Relaxed surfaces of ScIr2Si2 (I4/mmm)

Miller indices refer to the conventional cell with roughly a = 4.0 Å, c = 9.8 Å. A slab's termination, or an adsorbate's site, needn't be the most stable one. Unless it was free, the lattice is the bulk crystal's, which may come from another functional.

A (001) slab (8 Ir, 4 Sc and 8 Si atoms), relaxed in r2SCAN:
20
Lattice="5.6677 0 0 0 5.6677 0 0 0 24.6172" pbc="T T F"
Sc 0 0 7.983
Si 2.834 0 8.539
Si 0 2.834 8.539
Ir 1.433 1.433 9.886
Ir 4.235 1.433 9.886
Ir 1.433 4.235 9.886
Ir 4.235 4.235 9.886
Si 0 0 11.097
Si 2.834 2.834 11.202
Sc 2.834 0 12.309
Sc 0 2.834 12.309
Si 0 0 13.415
Si 2.834 2.834 13.52
Ir 1.401 1.401 14.731
Ir 4.267 1.401 14.731
Ir 1.401 4.267 14.731
Ir 4.267 4.267 14.731
Si 2.834 0 16.078
Si 0 2.834 16.078
Sc 2.834 2.834 16.634

A (001) slab with O added as an adsorbate (16 Ir, 1 O, 8 Sc and 16 Si atoms), relaxed in r2SCAN with the first 22 atoms held:
41
Lattice="5.6677 5.6677 0 -5.6677 5.6677 0 0 0 24.6172" pbc="T T F"
Sc 0 0 6.733
Sc 0 5.668 6.733
Si 0 2.834 7.289
Si -2.834 5.668 7.289
Si 2.834 5.668 7.289
Si 0 8.501 7.289
Ir -1.433 1.433 8.636
Ir 1.433 1.433 8.636
Ir -4.235 4.235 8.636
Ir -1.433 4.235 8.636
Ir 1.433 4.235 8.636
Ir 4.235 4.235 8.636
Ir -1.433 7.1 8.636
Ir 1.433 7.1 8.636
Si 0 0 9.847
Si 0 5.668 9.847
Si -2.834 2.834 9.952
Si 2.834 2.834 9.952
Sc 0 2.834 11.059
Sc -2.834 5.668 11.059
Sc 2.834 5.668 11.059
Sc 0 8.501 11.059
Si -5.642 5.668 12.177
Si 0.025 5.668 12.177
Si 2.779 2.834 12.26
Si 2.799 8.502 12.277
Ir 4.234 4.27 13.408
Ir -1.434 7.066 13.408
Ir 1.386 1.405 13.5
Ir -1.421 4.269 13.462
Ir 1.386 4.263 13.5
Ir 1.369 7.09 13.539
Ir 4.247 7.066 13.462
Ir 1.37 9.913 13.539
Si 0.001 2.834 14.813
Si -2.853 5.671 14.803
Si 2.814 5.665 14.803
Si -0.065 8.502 14.797
Sc -2.694 2.834 15.397
Sc -2.619 8.502 15.536
O -0.786 8.502 16.275

A (001) slab with CO added as an adsorbate (1 C, 16 Ir, 1 O, 8 Sc and 16 Si atoms), relaxed in r2SCAN with the first 22 atoms held:
42
Lattice="5.6677 5.6677 0 -5.6677 5.6677 0 0 0 24.6172" pbc="T T F"
Sc 0 0 6.733
Sc 0 5.668 6.733
Si 0 2.834 7.289
Si -2.834 5.668 7.289
Si 2.834 5.668 7.289
Si 0 8.501 7.289
Ir -1.433 1.433 8.636
Ir 1.433 1.433 8.636
Ir -4.235 4.235 8.636
Ir -1.433 4.235 8.636
Ir 1.433 4.235 8.636
Ir 4.235 4.235 8.636
Ir -1.433 7.1 8.636
Ir 1.433 7.1 8.636
Si 0 0 9.847
Si 0 5.668 9.847
Si -2.834 2.834 9.952
Si 2.834 2.834 9.952
Sc 0 2.834 11.059
Sc -2.834 5.668 11.059
Sc 2.834 5.668 11.059
Sc 0 8.501 11.059
Si 0.01 0.01 12.168
Si 0.009 5.677 12.172
Si 2.82 2.82 12.266
Si 2.826 8.493 12.272
Ir 4.267 4.267 13.436
Ir 1.395 1.395 13.484
Ir -1.403 4.264 13.47
Ir 1.397 4.254 13.474
Ir -1.414 7.065 13.474
Ir 1.401 7.068 13.513
Ir 4.255 7.065 13.485
Ir 1.398 9.923 13.485
Si 0.005 2.823 14.82
Si 2.832 5.639 14.797
Si -2.845 5.673 14.82
Si -0.028 8.499 14.797
Sc -2.772 2.896 15.388
Sc 2.918 2.918 15.462
C 4.094 4.093 17.011
O -0.965 10.369 17.773

A (001) slab with CO added as an adsorbate (1 C, 16 Ir, 1 O, 8 Sc and 16 Si atoms), relaxed in r2SCAN with the first 22 atoms held:
42
Lattice="5.6677 5.6677 0 -5.6677 5.6677 0 0 0 24.6172" pbc="T T F"
Sc 0 0 6.733
Sc 0 5.668 6.733
Si 0 2.834 7.289
Si -2.834 5.668 7.289
Si 2.834 5.668 7.289
Si 0 8.501 7.289
Ir -1.433 1.433 8.636
Ir 1.433 1.433 8.636
Ir -4.235 4.235 8.636
Ir -1.433 4.235 8.636
Ir 1.433 4.235 8.636
Ir 4.235 4.235 8.636
Ir -1.433 7.1 8.636
Ir 1.433 7.1 8.636
Si 0 0 9.847
Si 0 5.668 9.847
Si -2.834 2.834 9.952
Si 2.834 2.834 9.952
Sc 0 2.834 11.059
Sc -2.834 5.668 11.059
Sc 2.834 5.668 11.059
Sc 0 8.501 11.059
Si -5.641 5.648 12.175
Si -0.027 5.648 12.175
Si -2.834 2.887 12.266
Si -2.834 8.496 12.266
Ir -1.391 1.424 13.403
Ir 1.391 7.092 13.402
Ir 1.403 1.415 13.486
Ir -4.263 4.274 13.515
Ir -1.405 4.274 13.515
Ir 1.414 4.274 13.479
Ir 4.253 4.274 13.478
Ir -1.404 7.083 13.485
Si 2.834 5.708 14.705
Si -0.002 2.849 14.805
Si -2.834 5.671 14.826
Si 0.002 8.517 14.805
Sc -2.834 8.453 15.439
Sc 2.833 8.245 15.562
C 2.831 6.094 16.479
O 2.831 7.015 17.312

A (001) slab (12 Ir, 6 Sc and 12 Si atoms), relaxed in r2SCAN:
30
Lattice="5.6677 0 0 0 5.6677 0 0 0 29.4758" pbc="T T F"
Sc 0 0 7.977
Si 2.834 0 8.538
Si 0 2.834 8.541
Ir 1.429 1.427 9.886
Ir 4.239 1.427 9.886
Ir 1.429 4.24 9.886
Ir 4.239 4.24 9.886
Si 0 0 11.109
Si 2.834 2.834 11.173
Sc 2.834 0 12.381
Sc 0 2.834 12.356
Si 0 0 13.439
Si 2.834 2.834 13.481
Ir 1.409 1.417 14.738
Ir 4.259 1.417 14.738
Ir 1.409 4.251 14.738
Ir 4.259 4.251 14.738
Si 2.834 0 15.995
Si 0 2.834 16.036
Sc 0 0 17.12
Sc 2.834 2.834 17.095
Si 2.834 0 18.302
Si 0 2.834 18.367
Ir 1.429 1.406 19.589
Ir 4.239 1.406 19.589
Ir 1.429 4.261 19.589
Ir 4.239 4.261 19.589
Si 0 0 20.935
Si 2.834 2.834 20.938
Sc 0 2.834 21.499

A (001) slab (6 Ir, 3 Sc and 6 Si atoms), relaxed in r2SCAN with the first 5 atoms held:
15
Lattice="4.0076 0 0 0 4.0076 0 0 0 28.3144" pbc="T T F"
Sc 2.004 2.004 12.309
Si 0 0 13.47
Ir 2.004 0 14.738
Ir 0 2.004 14.738
Si 2.004 2.004 16.006
Sc 0 0 7.888
Si 2.004 2.004 8.447
Ir 2.004 0 9.848
Ir 0 2.004 9.848
Si 0 0 11.175
Sc 0 0 17.124
Si 2.004 2.004 18.333
Ir 2.004 0 19.528
Ir 0 2.004 19.528
Si 0 0 20.761

A (105) slab (24 Ir, 12 Sc and 24 Si atoms), relaxed in r2SCAN:
60
Lattice="4.0076 0 0 0 22.27 0 0 0 25.392" pbc="T T F"
Si 2.004 2.342 7.635
Si 0 13.576 7.718
Sc 0 0.258 7.9
Ir 0 15.918 8.123
Ir 2.004 4.668 8.316
Ir 0 2.816 8.792
Si 0 5.584 8.791
Ir 2.004 14.082 8.809
Si 2.004 16.566 8.906
Si 0 9.767 9.312
Si 2.004 20.861 9.266
Sc 2.004 7.571 9.481
Sc 0 18.701 9.474
Ir 0 12.174 9.606
Ir 2.004 1.001 9.695
Ir 2.004 10.347 10.467
Ir 0 21.481 10.525
Si 2.004 12.708 10.702
Si 0 1.581 10.804
Sc 2.004 3.941 10.866
Sc 0 15.157 10.867
Si 0 6.265 11.112
Si 2.004 17.398 11.123
Ir 2.004 19.755 11.445
Ir 0 8.614 11.451
Ir 2.004 6.798 12.294
Ir 0 17.922 12.268
Si 2.004 9.179 12.524
Si 0 20.287 12.603
Sc 2.004 0.289 12.673
Sc 0 11.48 12.719
Si 2.004 13.752 12.789
Si 0 2.59 12.868
Ir 0 4.971 13.098
Ir 2.004 16.117 13.124
Ir 2.004 3.155 13.941
Ir 0 14.284 13.947
Si 2.004 5.504 14.28
Si 0 16.641 14.269
Sc 0 7.828 14.526
Sc 2.004 18.882 14.525
Si 2.004 10.188 14.589
Si 0 21.331 14.69
Ir 0 1.422 14.925
Ir 2.004 12.558 14.867
Ir 0 10.768 15.697
Ir 2.004 21.865 15.786
Sc 0 4.198 15.911
Sc 2.004 15.338 15.918
Si 2.004 2.002 16.08
Si 0 13.178 16.126
Si 0 17.473 16.486
Si 2.004 6.185 16.601
Ir 2.004 8.953 16.6
Ir 0 19.957 16.584
Ir 0 7.101 17.076
Ir 2.004 18.121 17.269
Sc 2.004 11.511 17.492
Si 2.004 20.463 17.674
Si 0 9.427 17.757

A (103) slab (12 Ir, 6 Sc and 12 Si atoms), relaxed in r2SCAN:
30
Lattice="4.0076 0 0 -2.0038 7.7294 0 0 0 28.7553" pbc="T T F"
Ir 2.004 1.617 7.73
Si 0 6.903 7.679
Si 0 2.488 8.267
Sc 2.004 4.761 8.3
Ir 2.004 7.669 8.684
Ir 0 6.16 10.011
Si 0 3.788 10.246
Sc 2.004 1.542 10.488
Si 2.004 6.97 10.933
Ir 2.004 4.587 11.233
Ir 0 3.036 12.502
Si 0 0.682 12.758
Sc 0 6.119 13.11
Si 2.004 3.818 13.479
Ir 2.004 1.467 13.754
Ir 2.004 7.633 15.001
Si 2.004 5.281 15.276
Sc 0 2.981 15.645
Si 2.004 0.688 15.997
Ir 0 6.063 16.254
Ir 2.004 4.512 17.522
Si 2.004 2.129 17.823
Sc 2.004 7.557 18.267
Si 0 5.311 18.509
Ir 0 2.939 18.744
Ir 2.004 1.431 20.071
Sc 2.004 4.339 20.455
Si 0 6.611 20.488
Ir 2.004 7.483 21.025
Si 0 2.197 21.076

A (116) slab (16 Ir, 8 Sc and 16 Si atoms), relaxed in r2SCAN:
40
Lattice="5.6677 0 0 0 9.7919 0 0 0 25.5384" pbc="T T F"
Si 0 3.258 7.566
Ir 1.416 5.077 8.086
Ir 4.252 5.077 8.086
Si 0 6.943 8.059
Sc 0 0.021 8.26
Si 2.834 0.437 8.72
Ir 1.436 2.355 9.206
Ir 4.232 2.355 9.206
Sc 2.834 7.369 9.234
Si 2.834 4.204 9.695
Si 0 7.87 10.279
Sc 0 4.898 10.471
Ir 1.442 9.723 10.683
Ir 4.225 9.723 10.683
Si 0 1.793 10.989
Si 2.834 5.394 11.702
Sc 2.834 2.333 12.096
Ir 1.427 7.262 12.062
Ir 4.241 7.262 12.062
Si 2.834 9.115 12.529
Si 0 2.938 13.01
Sc 0 9.721 13.442
Ir 1.407 4.792 13.477
Ir 4.26 4.792 13.477
Si 0 6.66 13.837
Si 2.834 0.469 14.55
Ir 1.391 2.331 14.856
Ir 4.276 2.331 14.856
Sc 2.834 7.156 15.067
Si 2.834 4.184 15.259
Si 0 7.849 15.843
Sc 0 4.685 16.305
Ir 1.398 9.699 16.333
Ir 4.27 9.699 16.333
Si 0 1.824 16.819
Sc 2.834 2.241 17.279
Si 2.834 5.111 17.479
Ir 1.418 6.977 17.452
Ir 4.25 6.977 17.452
Si 2.834 8.796 17.972
